Relaxed structures from a DFT study of CH3C(O)CHC(CH2)O adsorbed on Mo(321)

They can include metastable forms and reference structures, such as a clean host or a free molecule. Learned potentials proposed many of the starting structures, and made any amorphous part.

A slab (C5H6Mo66O2), relaxed in rev-vdW-DF2 with the first 30 atoms held:
79
Lattice="9.9571 0 0 -1.9914 11.1768 0 0 0 25" pbc="T T F"
Mo 0 0 6
Mo 7.966 1.863 6
Mo 5.974 3.726 6
Mo 3.983 5.588 6
Mo 1.991 7.451 6
Mo 0 9.314 6
Mo 2.987 0.532 6.841
Mo 0.996 2.395 6.841
Mo 8.961 4.258 6.841
Mo 6.97 6.121 6.841
Mo 4.978 7.983 6.841
Mo 2.987 9.846 6.841
Mo 5.974 1.065 7.683
Mo 3.983 2.927 7.683
Mo 1.991 4.79 7.683
Mo 0 6.653 7.683
Mo 7.966 8.516 7.683
Mo 5.974 10.379 7.683
Mo 8.961 1.597 8.525
Mo 6.97 3.46 8.525
Mo 4.978 5.322 8.525
Mo 2.987 7.185 8.525
Mo 0.996 9.048 8.525
Mo -0.996 10.911 8.525
Mo 3.983 0.266 9.366
Mo 1.991 2.129 9.366
Mo 0 3.992 9.366
Mo 7.966 5.854 9.366
Mo 5.974 7.717 9.366
Mo 3.983 9.58 9.366
Mo 6.991 0.789 10.2
Mo 4.995 2.666 10.214
Mo 3.001 4.526 10.22
Mo 1.015 6.381 10.22
Mo -0.971 8.233 10.221
Mo 6.994 10.086 10.206
Mo 0.036 1.312 11.064
Mo 7.998 3.189 11.078
Mo 6.008 5.042 11.064
Mo 4.026 6.901 11.079
Mo 2.042 8.759 11.082
Mo 0.044 10.612 11.059
Mo 2.986 1.849 11.87
Mo 1.023 3.704 11.906
Mo -0.955 5.543 11.922
Mo 7.006 7.396 11.93
Mo 5.018 9.293 11.926
Mo 2.995 11.166 11.878
Mo 5.958 2.402 12.644
Mo 7.966 0.529 12.658
Mo 3.974 4.261 12.748
Mo 2.013 6.128 12.782
Mo 0.034 7.964 12.775
Mo 7.999 9.817 12.767
Mo 1.01 1.067 13.459
Mo 4.966 6.689 13.493
Mo 3.02 8.568 13.505
Mo 1.036 10.415 13.483
Mo 8.898 2.875 13.608
Mo 6.91 4.756 13.649
Mo 3.932 1.63 14.239
Mo 1.984 3.443 14.223
Mo -0.004 5.283 14.22
Mo 7.962 7.151 14.23
Mo 6.041 9.102 14.273
Mo 4.021 10.998 14.282
O 5.736 1.639 15.448
O 5.747 10.893 15.587
C 6.695 2.56 15.654
C 6.327 3.935 15.764
H -1.538 10.995 15.828
C 8.48 0.753 15.947
C 8.051 2.098 15.856
H 5.264 4.113 15.953
H 8.715 2.821 16.341
H 7.006 4.545 16.371
C 9.802 0.405 16.548
H 0.406 1.294 16.86
H 7.648 10.92 17.416

A slab (C5H6Mo66O2), relaxed in rev-vdW-DF2 with the first 30 atoms held:
79
Lattice="9.9571 0 0 -1.9914 11.1768 0 0 0 25" pbc="T T F"
Mo 0 0 6
Mo 7.966 1.863 6
Mo 5.974 3.726 6
Mo 3.983 5.588 6
Mo 1.991 7.451 6
Mo 0 9.314 6
Mo 2.987 0.532 6.841
Mo 0.996 2.395 6.841
Mo 8.961 4.258 6.841
Mo 6.97 6.121 6.841
Mo 4.978 7.983 6.841
Mo 2.987 9.846 6.841
Mo 5.974 1.065 7.683
Mo 3.983 2.927 7.683
Mo 1.991 4.79 7.683
Mo 0 6.653 7.683
Mo 7.966 8.516 7.683
Mo 5.974 10.379 7.683
Mo 8.961 1.597 8.525
Mo 6.97 3.46 8.525
Mo 4.978 5.322 8.525
Mo 2.987 7.185 8.525
Mo 0.996 9.048 8.525
Mo -0.996 10.911 8.525
Mo 3.983 0.266 9.366
Mo 1.991 2.129 9.366
Mo 0 3.992 9.366
Mo 7.966 5.854 9.366
Mo 5.974 7.717 9.366
Mo 3.983 9.58 9.366
Mo 6.992 0.798 10.212
Mo 5.004 2.659 10.213
Mo 3.005 4.521 10.217
Mo 1.011 6.382 10.226
Mo -0.975 8.24 10.222
Mo 6.993 10.103 10.212
Mo 4.012 6.894 11.038
Mo 0.041 1.307 11.061
Mo 8.002 3.192 11.083
Mo 6.007 5.04 11.05
Mo 2.043 8.758 11.08
Mo 0.047 10.618 11.068
Mo 3.033 1.838 11.897
Mo 1.033 3.704 11.896
Mo -0.97 5.584 11.929
Mo 6.999 7.431 11.916
Mo 5.013 9.295 11.895
Mo 3.038 11.162 11.898
Mo 3.999 4.247 12.746
Mo 8.007 0.516 12.754
Mo 6.003 2.41 12.781
Mo 2.008 6.098 12.752
Mo 0.051 7.968 12.785
Mo 7.991 9.814 12.777
Mo 0.971 1.074 13.479
Mo 8.95 2.938 13.486
Mo 4.949 6.657 13.487
Mo 3.01 8.564 13.501
Mo 0.979 10.404 13.488
Mo 6.946 4.741 13.602
Mo 3.96 1.578 14.213
Mo 1.974 3.424 14.204
Mo 3.993 10.906 14.216
Mo -0.026 5.271 14.268
Mo 8.022 7.25 14.277
Mo 5.998 9.129 14.269
C 4.323 6.831 15.749
C 5.729 6.62 15.806
O 6.552 7.72 15.824
C 6.288 5.283 15.911
O 8.642 5.864 15.852
C 7.651 4.909 15.998
H 3.678 5.975 15.957
H 3.954 7.79 16.125
H 5.57 4.506 16.185
H 9.005 3.278 16.475
H 7.275 2.904 16.703
C 8.036 3.691 16.798
H 8.124 3.973 17.863

A slab (C5H6Mo66O2), relaxed in rev-vdW-DF2 with the first 30 atoms held:
79
Lattice="9.9571 0 0 -1.9914 11.1768 0 0 0 25" pbc="T T F"
Mo 0 0 6
Mo 7.966 1.863 6
Mo 5.974 3.726 6
Mo 3.983 5.588 6
Mo 1.991 7.451 6
Mo 0 9.314 6
Mo 2.987 0.532 6.841
Mo 0.996 2.395 6.841
Mo 8.961 4.258 6.841
Mo 6.97 6.121 6.841
Mo 4.978 7.983 6.841
Mo 2.987 9.846 6.841
Mo 5.974 1.065 7.683
Mo 3.983 2.927 7.683
Mo 1.991 4.79 7.683
Mo 0 6.653 7.683
Mo 7.966 8.516 7.683
Mo 5.974 10.379 7.683
Mo 8.961 1.597 8.525
Mo 6.97 3.46 8.525
Mo 4.978 5.322 8.525
Mo 2.987 7.185 8.525
Mo 0.996 9.048 8.525
Mo -0.996 10.911 8.525
Mo 3.983 0.266 9.366
Mo 1.991 2.129 9.366
Mo 0 3.992 9.366
Mo 7.966 5.854 9.366
Mo 5.974 7.717 9.366
Mo 3.983 9.58 9.366
Mo 6.993 0.798 10.23
Mo 5.002 2.656 10.228
Mo 3.016 4.513 10.206
Mo 1.011 6.385 10.211
Mo -0.976 8.25 10.218
Mo 6.99 10.116 10.217
Mo 0.037 1.308 11.088
Mo 8.001 3.166 11.056
Mo 6.022 5.031 11.067
Mo 4.022 6.898 11.065
Mo 2.029 8.769 11.064
Mo 0.034 10.632 11.068
Mo 3.008 1.857 11.936
Mo 1.002 3.724 11.878
Mo -0.98 5.594 11.882
Mo 6.995 7.455 11.89
Mo 5.013 9.296 11.901
Mo 3.017 11.163 11.913
Mo 2.049 6.111 12.727
Mo 7.965 0.519 12.758
Mo 5.992 2.371 12.783
Mo 4.057 4.261 12.776
Mo 0 7.959 12.777
Mo 7.976 9.824 12.783
Mo 6.994 4.828 13.439
Mo 0.947 1.035 13.532
Mo 8.969 2.967 13.512
Mo 4.98 6.707 13.482
Mo 2.951 8.539 13.486
Mo 0.947 10.416 13.483
Mo 2.084 3.552 14.23
Mo 5.97 8.999 14.239
Mo 3.941 10.867 14.217
Mo 3.9 1.576 14.283
Mo -0.002 5.381 14.267
Mo 7.95 7.163 14.351
O 0.099 2.008 15.316
C 0.958 2.818 16.011
O -0.926 6.042 16.027
H 7.001 4.297 16.128
C 2.335 2.371 16.192
C -0.825 4.658 16.159
H 2.447 1.274 16.303
C 0.547 4.173 16.306
H 7.991 2.848 16.488
C 7.912 3.933 16.639
H 2.9 2.938 16.942
H 1.245 4.787 16.887
H 7.784 4.124 17.721

A slab (C5H6Mo66O2), relaxed in rev-vdW-DF2 with the first 30 atoms held:
79
Lattice="9.9571 0 0 -1.9914 11.1768 0 0 0 25" pbc="T T F"
Mo 0 0 6
Mo 7.966 1.863 6
Mo 5.974 3.726 6
Mo 3.983 5.588 6
Mo 1.991 7.451 6
Mo 0 9.314 6
Mo 2.987 0.532 6.841
Mo 0.996 2.395 6.841
Mo 8.961 4.258 6.841
Mo 6.97 6.121 6.841
Mo 4.978 7.983 6.841
Mo 2.987 9.846 6.841
Mo 5.974 1.065 7.683
Mo 3.983 2.927 7.683
Mo 1.991 4.79 7.683
Mo 0 6.653 7.683
Mo 7.966 8.516 7.683
Mo 5.974 10.379 7.683
Mo 8.961 1.597 8.525
Mo 6.97 3.46 8.525
Mo 4.978 5.322 8.525
Mo 2.987 7.185 8.525
Mo 0.996 9.048 8.525
Mo -0.996 10.911 8.525
Mo 3.983 0.266 9.366
Mo 1.991 2.129 9.366
Mo 0 3.992 9.366
Mo 7.966 5.854 9.366
Mo 5.974 7.717 9.366
Mo 3.983 9.58 9.366
Mo 6.99 0.8 10.223
Mo 4.995 2.662 10.222
Mo 3.008 4.523 10.221
Mo 1.016 6.379 10.215
Mo -0.978 8.24 10.214
Mo 6.991 10.112 10.212
Mo 7.987 3.184 11.034
Mo 6.014 5.029 11.043
Mo 0.038 1.316 11.08
Mo 4.029 6.895 11.065
Mo 2.031 8.755 11.066
Mo 0.029 10.629 11.073
Mo 3.025 1.854 11.907
Mo 1.039 3.72 11.92
Mo -0.977 5.574 11.919
Mo 6.99 7.432 11.868
Mo 5.021 9.297 11.892
Mo 3.014 11.149 11.899
Mo 7.96 0.511 12.75
Mo 6 2.385 12.745
Mo 4.055 4.253 12.774
Mo 2.036 6.1 12.782
Mo 0.005 7.955 12.774
Mo 7.984 9.811 12.775
Mo 0.978 1.059 13.537
Mo 8.963 2.923 13.523
Mo 4.994 6.703 13.465
Mo 2.952 8.544 13.484
Mo 0.959 10.392 13.482
Mo 7.022 4.83 13.576
Mo 3.971 1.583 14.211
Mo 5.972 9.004 14.216
Mo 3.94 10.867 14.203
Mo 2.018 3.441 14.256
Mo 0.125 5.398 14.29
Mo 7.979 7.203 14.33
C 9.526 1.768 15.469
C -0.564 3.189 15.727
C 8.06 3.767 15.715
H 8.688 1.134 15.776
H 0.549 1.334 15.785
O 0.576 3.955 15.847
C 7.685 5.178 15.853
O 8.761 6.111 15.896
H 7.268 3.069 16.003
H 5.749 4.814 16.738
H 6.255 6.518 16.776
C 6.612 5.482 16.876
H 7.01 5.347 17.898
